Relaxed point defects in Cu2BeSiTe4 (I-4)

Each is one defect in a periodic cell, named by the atoms that it adds and removes. Nearby atoms may have rearranged, and its site needn't be the most stable one. Unless it was free, the lattice is the bulk crystal's, which may come from another functional.

Te in place of one Cu atom (Be6Cu11Si6Te25, charge +1), loosely relaxed in r2SCAN:
48
Lattice="2.9463 -8.8388 -5.7699 2.9463 8.8388 -5.7699 8.8388 -2.9463 5.7699" pbc="T T T"
Cu 5.973 -3.034 -8.651
Be 8.928 -0.054 -8.611
Cu 5.869 3.019 -8.535
Te 4.394 -4.497 -7.25
Te 7.417 -1.436 -7.298
Te 4.394 1.378 -7.27
Si 6.019 -5.846 -5.818
Cu 2.972 -2.953 -5.766
Cu 8.865 -2.927 -5.797
Si 5.908 -0.036 -5.774
Cu 2.963 2.904 -5.781
Cu 8.823 2.953 -5.714
Te 14.234 -2.391 -5.4
Te 7.389 -4.342 -4.284
Te 4.481 -1.518 -4.277
Te 10.377 -1.522 -4.3
Te 7.329 1.466 -4.279
Te 4.499 4.342 -4.327
Te 13.01 -4.641 -4.104
Te 4.748 -7.153 -4.037
Cu 8.728 5.787 -3.034
Cu 8.832 -5.9 -2.875
Be 5.915 -2.95 -2.899
Cu 2.959 -0.021 -2.888
Cu 8.858 -0.03 -2.901
Be 5.899 2.906 -2.938
Be 11.708 -2.956 -2.829
Te 10.045 -10.034 -1.845
Te 4.536 -4.369 -1.453
Te 1.513 -1.617 -1.537
Te 7.343 -1.53 -1.498
Te 4.488 1.497 -1.524
Te 10.384 1.477 -1.528
Te 7.299 4.355 -1.53
Te 7.288 -7.353 -1.443
Te 10.317 -4.386 -1.446
Si 2.952 -2.987 -0.072
Si 8.797 2.861 -0.12
Si 8.822 -8.779 0.014
Si 8.817 -2.954 0.017
Cu 5.905 -0.023 -0.015
Te 4.329 -1.448 1.417
Te 10.308 -7.334 1.5
Te 7.445 -4.491 1.516
Te 10.285 -1.462 1.484
Te 7.401 1.437 1.466
Be 8.913 0.041 2.777
Be 8.889 -5.921 2.877

Te in place of one Be atom (Be5Cu12Si6Te25, charge +2), loosely relaxed in r2SCAN:
48
Lattice="2.9463 -8.8388 -5.7699 2.9463 8.8388 -5.7699 8.8388 -2.9463 5.7699" pbc="T T T"
Cu 5.893 0.01 -11.508
Be 8.832 -0.002 -8.659
Cu 5.877 -2.928 -8.605
Cu 5.83 2.97 -8.599
Te 7.454 -1.483 -7.289
Te 4.373 1.397 -7.252
Te 4.401 -4.479 -7.247
Si 5.875 -0.092 -5.852
Cu 2.964 -2.954 -5.76
Si 5.803 -5.897 -5.664
Cu 8.806 -2.907 -5.67
Te 7.607 1.302 -4.584
Te 4.171 4.609 -4.599
Te 7.304 -4.395 -4.253
Te 4.472 -1.502 -4.268
Te 4.393 -7.399 -4.182
Te 13.241 -4.361 -4.224
Te 10.407 -1.515 -4.239
Cu 8.861 -5.867 -2.898
Be 11.785 -2.974 -2.855
Be 5.887 -2.944 -2.896
Cu 8.833 -0.073 -2.881
Cu 2.894 0.001 -2.949
Te 5.891 2.911 -2.907
Te 10.282 1.553 -1.577
Te 10.404 -10.227 -1.47
Te 7.384 -7.442 -1.548
Te 10.358 -4.383 -1.479
Te 4.442 -4.349 -1.514
Te 1.375 -1.476 -1.548
Te 7.317 -1.538 -1.492
Te 4.217 1.226 -1.179
Te 7.565 4.621 -1.236
Cu 5.997 -5.831 -0.133
Si 2.943 -2.866 -0.104
Cu 11.664 -0.038 -0.132
Si 8.859 -8.834 0.007
Si 8.858 -2.94 -0.018
Cu 5.959 -0.111 0.116
Si 8.922 2.92 0.086
Te 10.269 -7.321 1.495
Te 7.418 -4.439 1.462
Te 4.338 -1.495 1.544
Te 10.25 -1.403 1.474
Te 7.423 1.447 1.513
Be 8.826 -5.887 2.831
Cu 5.997 -2.892 2.877
Be 8.854 0.022 2.885

Te in place of one Be atom (Be5Cu12Si6Te25, charge +1, atomic moments summing to 0.7 μB), loosely relaxed in r2SCAN:
48
Lattice="2.9463 -8.8388 -5.7699 2.9463 8.8388 -5.7699 8.8388 -2.9463 5.7699" pbc="T T T"
Cu 5.785 -2.838 -8.575
Cu 5.86 2.993 -8.584
Te 7.482 -1.505 -7.291
Te 4.422 -4.483 -7.223
Te 4.418 1.409 -7.234
Si 5.978 -0.08 -5.853
Cu 2.95 -8.798 -5.771
Cu 8.93 -3.011 -5.777
Cu 3.006 -2.93 -5.735
Si 5.839 -5.859 -5.614
Te 4.147 4.795 -4.602
Te 7.589 1.368 -4.496
Te 13.21 -4.302 -4.263
Te 4.526 -1.473 -4.258
Te 10.396 -1.525 -4.293
Te 4.401 -7.389 -4.179
Te 7.349 -4.347 -4.237
Te 5.152 2.399 -3.429
Be 5.903 -8.843 -2.886
Cu 8.88 -5.852 -2.874
Be 5.933 -2.915 -2.867
Be 11.789 -2.924 -2.86
Cu 8.893 -0.067 -2.899
Cu 2.953 0.052 -2.916
Cu 8.827 5.8 -2.787
Te 1.386 -1.452 -1.577
Te 10.304 1.554 -1.573
Te 10.34 -10.258 -1.497
Te 7.382 -7.417 -1.53
Te 10.393 -4.362 -1.459
Te 4.471 -4.317 -1.492
Te 7.363 -1.503 -1.464
Te 7.322 4.252 -1.468
Te 4.256 1.2 -0.999
Cu 6.015 -5.817 -0.1
Si 2.981 -2.796 -0.103
Cu 11.738 0.006 -0.097
Si 8.868 -8.825 0.005
Si 8.881 -2.933 0.01
Si 8.871 2.997 0.004
Cu 6.074 -0.112 0.228
Te 10.286 -7.31 1.498
Te 7.439 -4.418 1.494
Te 10.258 -1.372 1.49
Te 4.397 -1.496 1.581
Te 7.504 1.495 1.564
Be 8.831 -5.897 2.846
Be 8.85 0.015 2.927

Cu in place of one Te atom (Be6Cu13Si6Te23, charge +1), relaxed in r2SCAN:
48
Lattice="2.9463 -8.8388 -5.7699 2.9463 8.8388 -5.7699 8.8388 -2.9463 5.7699" pbc="T T T"
Cu 5.868 2.956 -8.65
Cu 5.896 -2.977 -8.638
Be 8.821 -0.022 -8.633
Te 7.385 -1.41 -7.282
Te 4.419 1.405 -7.308
Te 4.393 -4.497 -7.246
Cu 8.841 -2.957 -5.779
Cu 2.97 -2.94 -5.804
Cu 2.973 2.931 -5.795
Cu 8.848 2.93 -5.756
Si 5.898 5.863 -5.761
Si 5.901 0.003 -5.75
Si 5.719 -6.044 -5.641
Cu 4.439 -7.428 -4.268
Te 7.254 -4.415 -4.33
Te 4.463 -1.5 -4.28
Te 10.361 -1.501 -4.29
Te 7.307 1.52 -4.254
Te 4.469 4.362 -4.27
Te 13.238 -4.387 -4.233
Cu 8.817 -5.856 -2.928
Be 11.777 -2.958 -2.895
Be 5.917 -2.947 -2.921
Cu 2.972 0.023 -2.888
Cu 8.849 0.01 -2.892
Be 5.872 2.939 -2.842
Te 10.386 -10.232 -1.487
Te 7.311 -7.399 -1.538
Te 4.494 -4.388 -1.522
Te 10.348 -4.374 -1.512
Te 1.478 -1.484 -1.457
Te 7.328 -1.512 -1.506
Te 10.377 1.531 -1.507
Te 7.348 4.389 -1.503
Te 4.407 1.537 -1.431
Si 8.828 -8.831 -0.016
Si 8.846 -2.934 -0.027
Cu 5.911 0.023 -0.021
Si 8.865 2.952 -0.021
Cu 11.729 5.864 -0.017
Te 10.3 -7.323 1.458
Te 7.426 -4.439 1.482
Te 4.345 -1.383 1.469
Te 10.281 -1.439 1.475
Te 7.43 1.47 1.484
Be 8.861 -5.856 2.903
Cu 5.903 -2.904 2.87
Be 8.874 0.03 2.857

Cu in place of one Te atom (Be6Cu13Si6Te23, charge -1), relaxed in r2SCAN:
48
Lattice="2.9463 -8.8388 -5.7699 2.9463 8.8388 -5.7699 8.8388 -2.9463 5.7699" pbc="T T T"
Cu 5.906 -2.891 -8.715
Cu 5.996 2.707 -8.671
Be 8.513 0.046 -8.62
Te 4.384 -4.388 -7.365
Te 7.379 -1.489 -7.182
Te 4.379 1.366 -7.234
Si 5.696 -6.002 -5.807
Cu 2.956 -2.972 -5.772
Cu 2.97 2.94 -5.76
Cu 3.033 -8.731 -5.677
Cu 8.853 -2.996 -5.724
Si 5.881 -0.046 -5.734
Cu 4.682 -7.377 -4.304
Te 7.252 -4.446 -4.345
Te 13.225 -4.315 -4.298
Te 4.45 -1.533 -4.251
Te 10.363 -1.518 -4.26
Te 7.332 1.499 -4.286
Te 4.499 4.411 -4.295
Cu 8.773 -5.901 -2.913
Be 5.92 -3 -2.932
Be 11.762 -2.978 -2.867
Cu 2.974 0.041 -2.9
Cu 8.838 -0.008 -2.866
Be 5.921 2.958 -2.909
Te 10.415 -10.213 -1.453
Te 7.263 -7.466 -1.548
Te 4.466 -4.424 -1.549
Te 10.314 -4.412 -1.493
Te 7.297 -1.536 -1.488
Te 10.379 1.534 -1.496
Te 4.476 1.593 -1.542
Te 7.363 4.407 -1.513
Te 1.478 -1.449 -1.433
Si 8.829 -8.822 -0.001
Cu 5.918 -5.906 -0.009
Si 2.997 -2.941 -0.016
Si 8.838 -2.941 -0.014
Cu 5.845 0.015 -0.028
Si 8.862 2.977 -0.007
Te 10.36 -7.421 1.52
Te 7.428 -4.45 1.504
Te 10.245 -1.417 1.493
Te 4.269 -1.329 1.523
Te 7.389 1.462 1.454
Be 8.909 -5.873 2.914
Cu 5.908 -2.852 2.874
Be 8.831 0.081 2.864

Cu in place of one Te atom (Be6Cu13Si6Te23, charge -3), loosely relaxed in r2SCAN:
48
Lattice="2.9463 -8.8388 -5.7699 2.9463 8.8388 -5.7699 8.8388 -2.9463 5.7699" pbc="T T T"
Be 8.22 -0.062 -9.045
Cu 5.864 -2.919 -8.685
Cu 5.622 2.811 -8.676
Te 4.409 -4.429 -7.276
Te 7.369 -1.448 -7.238
Te 4.287 1.346 -7.168
Cu 9.046 -2.831 -5.881
Cu 2.976 -2.943 -5.749
Si 5.883 -0.043 -5.725
Cu 2.934 2.993 -5.701
Si 5.844 -5.905 -5.635
Cu 3.641 -8.545 -4.988
Te 7.557 -4.289 -4.485
Te 13.239 -4.29 -4.294
Te 10.415 -1.423 -4.277
Te 7.319 1.524 -4.274
Te 4.503 4.442 -4.292
Te 4.486 -1.552 -4.188
Cu 4.839 -6.842 -3.836
Be 6.039 -3.123 -3.035
Cu 8.771 -5.913 -2.908
Be 11.74 -2.978 -2.89
Be 5.869 2.974 -2.902
Cu 2.947 -0.007 -2.798
Cu 8.812 -0.006 -2.833
Te 4.768 -4.93 -2.001
Te 7.178 -7.505 -1.674
Te 7.437 4.374 -1.553
Te 10.317 -4.413 -1.488
Te 7.266 -1.578 -1.474
Te 4.471 1.596 -1.483
Te 10.349 1.56 -1.462
Te 10.568 -10.29 -1.259
Te 1.365 -1.364 -1.295
Si 3.107 -3.016 -0.21
Si 8.867 -8.74 -0.091
Cu 5.995 -5.974 -0.001
Si 8.842 -2.943 0
Cu 5.811 -0.01 0.033
Si 8.844 2.962 0.07
Te 7.357 -4.387 1.493
Te 4.215 -1.364 1.542
Te 10.27 -1.444 1.518
Te 7.401 1.39 1.529
Te 10.249 -7.236 1.556
Cu 5.96 -2.731 2.946
Be 8.835 -5.737 2.983
Be 8.858 -0.007 2.967

Cu in place of one Te atom (Be6Cu13Si6Te23, charge -2, atomic moments summing to 0.6 μB), loosely relaxed in r2SCAN:
48
Lattice="2.9463 -8.8388 -5.7699 2.9463 8.8388 -5.7699 8.8388 -2.9463 5.7699" pbc="T T T"
Be 8.234 -0.082 -9.068
Cu 5.878 -2.917 -8.686
Cu 5.602 2.846 -8.672
Te 4.427 -4.427 -7.265
Te 7.387 -1.444 -7.24
Te 4.289 1.355 -7.181
Cu 9.025 -2.849 -5.867
Cu 2.99 -2.917 -5.772
Si 5.892 -0.03 -5.746
Cu 2.917 2.963 -5.698
Si 5.861 -5.854 -5.596
Cu 3.63 -8.663 -4.962
Te 7.549 -4.274 -4.417
Te 13.253 -4.298 -4.3
Te 10.402 -1.428 -4.285
Te 7.311 1.527 -4.282
Te 4.488 4.398 -4.274
Te 4.486 -1.518 -4.211
Cu 4.755 -6.845 -3.886
Be 6.022 -3.055 -3.02
Cu 8.81 -5.904 -2.886
Be 11.756 -2.964 -2.909
Cu 8.816 0.009 -2.853
Be 5.869 2.951 -2.869
Cu 2.97 0.001 -2.776
Te 4.651 -4.775 -1.944
Te 7.244 -7.499 -1.635
Te 10.337 -4.383 -1.493
Te 7.287 -1.553 -1.477
Te 10.359 1.542 -1.471
Te 7.424 4.374 -1.548
Te 4.463 1.593 -1.423
Te 10.506 -10.257 -1.316
Te 1.431 -1.456 -1.322
Si 8.846 -8.764 -0.079
Cu 5.944 -5.956 -0.051
Si 3.076 -3.063 -0.115
Si 8.845 -2.938 -0.001
Cu 5.855 -0.015 0.039
Si 8.859 2.963 0.045
Te 10.249 -7.249 1.485
Te 7.365 -4.412 1.473
Te 10.266 -1.461 1.543
Te 4.244 -1.382 1.529
Te 7.429 1.414 1.52
Cu 5.961 -2.778 2.92
Be 8.836 -5.781 2.954
Be 8.862 0.013 2.955

Cu in place of one Si atom (Be6Cu13Si5Te24, charge -3), relaxed in r2SCAN:
48
Lattice="2.9463 -8.8388 -5.7699 2.9463 8.8388 -5.7699 8.8388 -2.9463 5.7699" pbc="T T T"
Cu 5.875 -0.007 -11.49
Cu 5.958 -2.937 -8.672
Cu 5.813 2.934 -8.663
Be 8.836 -0.103 -8.65
Te 4.404 -4.461 -7.277
Te 7.411 -1.398 -7.291
Te 4.376 1.378 -7.277
Si 5.897 -5.914 -5.778
Cu 2.979 -2.931 -5.754
Cu 8.793 -2.92 -5.809
Cu 5.896 -0.021 -5.77
Si 11.742 0.004 -5.755
Cu 2.992 2.891 -5.808
Si 5.904 5.847 -5.773
Cu 8.813 2.906 -5.699
Te 7.293 -4.373 -4.282
Te 4.479 -1.521 -4.267
Te 10.292 -1.494 -4.294
Te 7.289 1.483 -4.261
Te 4.491 4.346 -4.289
Te 4.475 -7.4 -4.247
Te 13.181 -4.377 -4.226
Cu 8.83 -5.874 -2.886
Be 5.787 -2.95 -2.906
Be 11.768 -2.833 -2.877
Cu 2.953 -0.054 -2.875
Cu 8.832 0.061 -2.865
Be 5.993 2.93 -2.92
Be 11.79 2.933 -2.873
Cu 8.845 5.887 -2.881
Te 10.349 -10.252 -1.477
Te 7.312 -7.422 -1.502
Te 4.447 -4.43 -1.483
Te 10.357 -4.35 -1.495
Te 7.338 -1.545 -1.519
Te 4.467 1.532 -1.527
Te 7.323 4.391 -1.46
Te 1.421 -1.535 -1.447
Te 10.377 1.523 -1.447
Si 8.843 -2.944 0.006
Cu 5.918 0.006 -0.036
Si 8.861 2.976 -0.016
Te 4.409 -1.448 1.444
Te 10.248 -7.306 1.452
Te 7.424 -4.469 1.501
Te 10.281 -1.436 1.508
Te 7.424 1.452 1.482
Be 8.853 0.002 2.881

Cu in place of one Si atom (Be6Cu13Si5Te24, charge -2, atomic moments summing to 0.8 μB), relaxed in r2SCAN:
48
Lattice="2.9463 -8.8388 -5.7699 2.9463 8.8388 -5.7699 8.8388 -2.9463 5.7699" pbc="T T T"
Cu 5.88 -0.008 -11.495
Cu 5.937 -2.957 -8.692
Be 8.829 -0.075 -8.656
Cu 5.822 2.943 -8.679
Te 4.397 -4.461 -7.271
Te 7.378 -1.401 -7.323
Te 4.408 1.379 -7.297
Si 5.903 -5.908 -5.784
Cu 2.972 -2.934 -5.754
Cu 8.776 -2.902 -5.811
Cu 5.903 -0.021 -5.751
Si 11.754 0.006 -5.764
Cu 3.006 2.885 -5.802
Si 5.904 5.858 -5.771
Cu 8.82 2.917 -5.714
Te 4.476 -7.392 -4.263
Te 7.293 -4.365 -4.283
Te 4.473 -1.526 -4.269
Te 10.302 -1.489 -4.292
Te 7.302 1.504 -4.263
Te 4.501 4.339 -4.284
Te 13.184 -4.382 -4.242
Cu 8.83 -5.872 -2.894
Be 5.789 -2.951 -2.89
Be 11.774 -2.864 -2.87
Cu 2.948 -0.056 -2.871
Cu 8.831 0.05 -2.862
Be 5.988 2.932 -2.889
Be 11.789 2.933 -2.867
Te 10.354 -10.259 -1.477
Te 7.315 -7.414 -1.504
Te 4.444 -4.425 -1.482
Te 10.355 -4.358 -1.494
Te 7.332 -1.545 -1.513
Te 4.467 1.524 -1.522
Te 10.374 1.512 -1.452
Te 7.324 4.404 -1.455
Te 1.42 -1.534 -1.448
Si 8.843 -2.947 0.007
Cu 5.914 0.001 -0.026
Si 8.849 2.965 0
Te 10.246 -7.305 1.456
Te 7.422 -4.466 1.502
Te 4.4 -1.444 1.459
Te 10.283 -1.444 1.504
Te 7.422 1.442 1.49
Cu 5.901 -2.949 2.888
Be 8.855 -0.001 2.889

Be in place of one Te atom (Be7Cu12Si6Te23, charge +2), loosely relaxed in r2SCAN:
48
Lattice="2.9463 -8.8388 -5.7699 2.9463 8.8388 -5.7699 8.8388 -2.9463 5.7699" pbc="T T T"
Cu 5.867 0.038 -11.469
Cu 5.895 -2.972 -8.652
Cu 5.899 2.839 -8.692
Be 8.807 -0.097 -8.545
Te 4.364 -4.466 -7.284
Te 4.396 1.382 -7.283
Te 7.362 -1.461 -7.228
Cu 8.834 -2.988 -5.751
Si 11.774 -0.004 -5.771
Cu 2.968 2.928 -5.796
Cu 8.841 2.923 -5.754
Si 5.893 5.861 -5.753
Si 5.732 -5.992 -5.721
Si 5.889 -0.008 -5.727
Be 4.347 -7.315 -4.372
Te 7.233 -4.421 -4.316
Te 4.44 -1.515 -4.272
Te 10.354 -1.51 -4.279
Te 4.464 4.353 -4.267
Te 13.23 -4.393 -4.228
Te 7.312 1.507 -4.249
Cu 8.788 -5.878 -2.934
Be 5.893 -2.957 -2.908
Be 11.764 -2.975 -2.885
Cu 2.953 0.014 -2.891
Cu 8.841 -0.006 -2.882
Be 5.881 2.934 -2.847
Te 10.408 -10.235 -1.471
Te 7.298 -7.417 -1.526
Te 4.469 -4.425 -1.526
Te 10.32 -4.394 -1.516
Te 7.305 -1.515 -1.499
Te 4.409 1.528 -1.456
Te 10.373 1.524 -1.508
Te 7.342 4.387 -1.495
Te 1.458 -1.456 -1.415
Cu 11.787 -5.892 -0.035
Si 8.829 -2.942 -0.031
Cu 5.884 0.013 -0.013
Si 8.859 2.943 -0.018
Te 10.323 -7.355 1.474
Te 7.425 -4.455 1.485
Te 10.276 -1.453 1.465
Te 4.333 -1.383 1.495
Te 7.411 1.465 1.479
Be 8.868 0.028 2.833
Be 8.869 -5.852 2.924
Cu 5.916 -2.917 2.885

Be in place of one Te atom (Be7Cu12Si6Te23, charge -2), loosely relaxed in r2SCAN:
48
Lattice="2.9463 -8.8388 -5.7699 2.9463 8.8388 -5.7699 8.8388 -2.9463 5.7699" pbc="T T T"
Cu 5.838 -2.848 -8.702
Be 8.644 0.09 -8.674
Cu 6.494 0.629 -8.702
Te 4.365 -4.366 -7.271
Te 4.403 1.374 -7.265
Te 7.33 -1.419 -7.171
Cu 9.02 -2.891 -5.836
Cu 2.948 3.052 -5.758
Si 5.796 -5.866 -5.714
Si 5.78 -0.042 -5.649
Cu 3.344 -8.422 -5.352
Te 7.472 -4.324 -4.474
Te 13.174 -4.258 -4.311
Te 10.35 -1.416 -4.263
Te 7.246 1.571 -4.291
Te 4.476 4.509 -4.317
Be 4.636 -6.789 -4.092
Te 4.413 -1.578 -4.143
Be 5.937 -3.209 -2.993
Cu 8.797 -5.878 -2.924
Be 11.708 -2.943 -2.858
Cu 8.729 0.035 -2.865
Be 5.81 3.023 -2.919
Cu 2.895 0.023 -2.819
Te 4.56 -5.05 -2.205
Te 7.402 4.411 -1.588
Te 7.299 -7.425 -1.522
Te 10.29 -4.37 -1.478
Te 7.205 -1.582 -1.524
Te 4.418 1.611 -1.498
Te 10.308 1.58 -1.512
Te 10.503 -10.205 -1.324
Te 1.342 -1.373 -1.335
Si 3.13 -2.982 -0.217
Cu 5.837 -5.878 -0.102
Si 8.871 -8.734 0.027
Si 8.785 -2.901 -0.025
Cu 5.819 0.023 -0.009
Si 8.819 2.985 0.008
Cu 11.714 -5.884 0.065
Te 7.282 -4.341 1.442
Te 10.267 -1.411 1.457
Te 4.229 -1.278 1.539
Te 7.392 1.436 1.481
Te 10.214 -7.285 1.612
Be 8.773 -5.718 2.898
Cu 5.921 -2.691 2.909
Be 8.868 0.051 2.906

Be in place of one Te atom (Be7Cu12Si6Te23, charge -4), loosely relaxed in r2SCAN:
48
Lattice="2.9463 -8.8388 -5.7699 2.9463 8.8388 -5.7699 8.8388 -2.9463 5.7699" pbc="T T T"
Be 8.316 0.001 -9.061
Cu 5.819 2.343 -9.083
Cu 5.802 -2.958 -8.652
Te 7.332 -1.408 -7.319
Te 4.302 1.358 -7.254
Te 4.395 -4.481 -7.191
Cu 9.027 -2.772 -5.945
Si 5.851 -0.028 -5.773
Cu 2.906 -3.001 -5.674
Cu 2.925 2.937 -5.721
Si 5.883 -5.908 -5.586
Cu 3.697 -8.26 -4.921
Te 7.524 -4.207 -4.531
Te 13.172 -4.343 -4.276
Te 10.408 -1.452 -4.27
Te 7.309 1.548 -4.348
Te 4.442 4.406 -4.252
Te 4.47 -1.534 -4.224
Be 5.008 -6.791 -3.827
Be 5.975 -3.13 -3.057
Cu 8.737 -5.876 -3.034
Be 11.67 -3.018 -2.868
Cu 8.764 -0.02 -2.892
Be 5.848 2.941 -2.907
Cu 2.911 -0.042 -2.781
Te 6.873 -7.372 -2.1
Te 4.49 -4.807 -2.114
Te 7.409 4.358 -1.554
Te 10.267 -4.49 -1.466
Te 7.241 -1.601 -1.494
Te 10.32 1.516 -1.471
Te 4.469 1.553 -1.474
Te 10.524 -10.267 -1.223
Te 1.406 -1.414 -1.207
Cu 5.876 -5.919 -0.208
Si 8.764 -8.593 -0.107
Si 3.154 -3.08 -0.1
Si 8.8 -2.986 -0.006
Cu 5.808 -0.062 0.043
Si 8.82 2.925 0.056
Te 7.354 -4.5 1.432
Te 10.237 -1.486 1.517
Te 7.401 1.362 1.531
Te 4.24 -1.397 1.604
Te 10.298 -7.364 1.68
Be 8.897 -5.817 3.008
Cu 6.027 -2.819 2.958
Be 8.842 -0.052 3.012

Be in place of one Te atom (Be7Cu12Si6Te23, charge +1, atomic moments summing to 0.6 μB), relaxed in r2SCAN:
48
Lattice="2.9463 -8.8388 -5.7699 2.9463 8.8388 -5.7699 8.8388 -2.9463 5.7699" pbc="T T T"
Cu 5.909 0.099 -11.368
Cu 5.945 2.694 -8.764
Cu 5.898 -2.941 -8.676
Be 8.713 -0.048 -8.593
Te 4.382 -4.444 -7.302
Te 4.373 1.37 -7.255
Te 7.362 -1.455 -7.222
Si 5.789 -5.96 -5.765
Cu 2.954 -2.964 -5.777
Cu 8.843 -2.974 -5.76
Si 11.76 -0.003 -5.77
Cu 2.956 2.928 -5.768
Cu 8.838 2.939 -5.763
Si 5.896 5.857 -5.775
Si 5.876 -0.019 -5.726
Be 4.458 -7.247 -4.477
Te 7.268 -4.411 -4.32
Te 4.447 -1.527 -4.257
Te 10.345 -1.515 -4.271
Te 7.317 1.501 -4.261
Te 4.468 4.369 -4.274
Te 13.194 -4.384 -4.239
Cu 8.793 -5.882 -2.917
Be 5.895 -2.983 -2.91
Be 11.745 -2.979 -2.865
Cu 2.953 0.004 -2.883
Cu 8.83 -0.012 -2.868
Be 5.891 2.941 -2.874
Te 4.442 -4.45 -1.563
Te 7.282 -7.423 -1.538
Te 10.319 -4.408 -1.489
Te 7.297 -1.535 -1.488
Te 4.444 1.538 -1.495
Te 10.366 1.52 -1.495
Te 7.343 4.386 -1.501
Te 10.409 -10.241 -1.445
Te 1.446 -1.439 -1.388
Si 8.825 -2.951 -0.014
Cu 5.881 0.015 -0.012
Si 8.845 2.943 -0.009
Te 10.331 -7.395 1.495
Te 7.417 -4.454 1.503
Te 10.262 -1.454 1.485
Te 4.304 -1.368 1.486
Te 7.404 1.452 1.488
Be 8.873 -5.858 2.94
Cu 5.9 -2.892 2.888
Be 8.859 0.029 2.861

Be in place of one Te atom (Be7Cu12Si6Te23, charge -1, atomic moments summing to 0.6 μB), loosely relaxed in r2SCAN:
48
Lattice="2.9463 -8.8388 -5.7699 2.9463 8.8388 -5.7699 8.8388 -2.9463 5.7699" pbc="T T T"
Cu 5.838 -2.829 -8.702
Be 8.64 0.048 -8.731
Cu 6.502 0.605 -8.724
Te 4.376 -4.365 -7.288
Te 4.423 1.389 -7.297
Te 7.342 -1.419 -7.172
Cu 9.006 -2.906 -5.82
Cu 2.952 3.008 -5.769
Si 5.78 -5.817 -5.677
Si 5.788 -0.021 -5.669
Cu 3.326 -8.445 -5.365
Te 7.444 -4.301 -4.421
Te 13.176 -4.264 -4.325
Te 10.352 -1.413 -4.281
Te 7.244 1.566 -4.281
Te 4.451 4.461 -4.29
Te 4.417 -1.542 -4.17
Be 4.573 -6.72 -4.055
Be 5.94 -3.1 -2.963
Cu 8.803 -5.872 -2.92
Be 11.714 -2.93 -2.876
Cu 8.749 0.04 -2.877
Be 5.811 2.992 -2.874
Cu 2.905 0.029 -2.822
Te 4.477 -4.815 -2.053
Te 7.276 -7.419 -1.563
Te 7.39 4.396 -1.566
Te 10.309 -4.365 -1.489
Te 7.236 -1.539 -1.51
Te 10.332 1.557 -1.519
Te 10.491 -10.208 -1.358
Te 1.383 -1.413 -1.352
Te 4.382 1.611 -1.443
Cu 5.804 -5.868 -0.105
Si 3.028 -3.018 -0.14
Si 8.852 -8.743 -0.012
Cu 11.74 -5.876 0.044
Si 8.803 -2.905 -0.034
Cu 5.828 0.025 -0.007
Si 8.834 2.965 -0.005
Te 7.328 -4.385 1.423
Te 10.23 -7.308 1.547
Te 4.277 -1.36 1.518
Te 10.267 -1.42 1.464
Te 7.401 1.442 1.482
Be 8.797 -5.769 2.878
Cu 5.962 -2.784 2.914
Be 8.872 0.052 2.893

Be in place of one Te atom (Be7Cu12Si6Te23, charge -3, atomic moments summing to 0.5 μB), loosely relaxed in r2SCAN:
48
Lattice="2.9463 -8.8388 -5.7699 2.9463 8.8388 -5.7699 8.8388 -2.9463 5.7699" pbc="T T T"
Cu 6.438 0.592 -8.75
Cu 5.819 -2.851 -8.663
Te 4.387 1.39 -7.257
Te 4.382 -4.405 -7.228
Te 7.353 -1.398 -7.188
Cu 9.028 -2.884 -5.842
Si 5.822 -5.937 -5.655
Si 5.797 -0.032 -5.675
Cu 2.946 3.047 -5.749
Cu 3.324 -8.37 -5.379
Te 7.49 -4.325 -4.474
Te 13.191 -4.251 -4.32
Te 10.353 -1.408 -4.262
Te 7.261 1.589 -4.316
Te 4.451 4.513 -4.286
Te 4.44 -1.568 -4.152
Be 4.731 -6.875 -4.037
Be 5.682 -8.674 -2.96
Be 5.937 -3.219 -3.008
Cu 8.808 -5.876 -2.914
Be 11.72 -2.94 -2.863
Cu 8.73 0.049 -2.857
Be 5.811 3.018 -2.926
Cu 2.903 0.012 -2.82
Te 4.508 -5.019 -2.272
Te 7.277 -7.425 -1.554
Te 7.402 4.404 -1.59
Te 10.318 -4.382 -1.462
Te 7.207 -1.589 -1.528
Te 4.44 1.597 -1.507
Te 10.311 1.594 -1.499
Te 10.453 -10.183 -1.344
Te 1.348 -1.366 -1.317
Cu 5.804 -5.833 -0.178
Si 3.139 -2.993 -0.187
Si 8.857 -8.683 0.029
Si 8.788 -2.912 -0.024
Cu 5.809 -0.002 -0.005
Si 8.805 2.983 0.027
Cu 11.733 -5.91 0.096
Te 7.271 -4.358 1.426
Te 10.264 -1.418 1.469
Te 4.202 -1.279 1.549
Te 7.384 1.417 1.487
Te 10.224 -7.281 1.663
Be 8.791 -5.706 2.904
Cu 5.901 -2.698 2.883
Be 8.863 0.05 2.925

Be in place of one Si atom (Be7Cu12Si5Te24, charge -2), relaxed in r2SCAN:
48
Lattice="2.9463 -8.8388 -5.7699 2.9463 8.8388 -5.7699 8.8388 -2.9463 5.7699" pbc="T T T"
Cu 5.886 -0.02 -11.514
Cu 5.956 -2.93 -8.628
Be 8.803 -0.069 -8.618
Cu 5.855 2.919 -8.622
Te 4.396 -4.471 -7.268
Te 7.364 -1.359 -7.199
Te 4.427 1.354 -7.202
Si 5.896 -5.914 -5.775
Cu 8.821 -2.917 -5.787
Be 5.891 -0.009 -5.78
Si 11.767 0.008 -5.756
Cu 2.971 2.914 -5.8
Si 5.891 5.87 -5.772
Cu 2.979 -2.93 -5.748
Cu 8.812 2.911 -5.736
Te 4.468 -7.406 -4.258
Te 7.301 -4.379 -4.282
Te 4.535 -1.468 -4.34
Te 10.35 -1.504 -4.271
Te 7.248 1.448 -4.336
Te 4.474 4.367 -4.279
Te 13.203 -4.391 -4.234
Cu 8.832 -5.88 -2.889
Be 5.821 -2.923 -2.931
Cu 2.97 -0.038 -2.929
Cu 8.817 0.036 -2.91
Be 5.952 2.904 -2.94
Be 11.787 2.936 -2.882
Cu 8.833 5.886 -2.88
Be 11.812 -2.876 -2.845
Te 10.346 -10.262 -1.478
Te 7.324 -7.422 -1.501
Te 4.456 -4.382 -1.491
Te 10.352 -4.362 -1.492
Te 1.441 -1.522 -1.488
Te 7.326 -1.533 -1.514
Te 4.457 1.518 -1.519
Te 10.349 1.521 -1.483
Te 7.312 4.365 -1.482
Si 8.828 -2.949 -0.007
Cu 5.9 -0.001 -0.01
Si 8.85 2.964 -0.008
Te 10.271 -7.326 1.488
Te 7.41 -4.466 1.493
Te 4.371 -1.438 1.482
Te 10.258 -1.44 1.492
Te 7.42 1.445 1.49
Be 8.844 -0.005 2.885
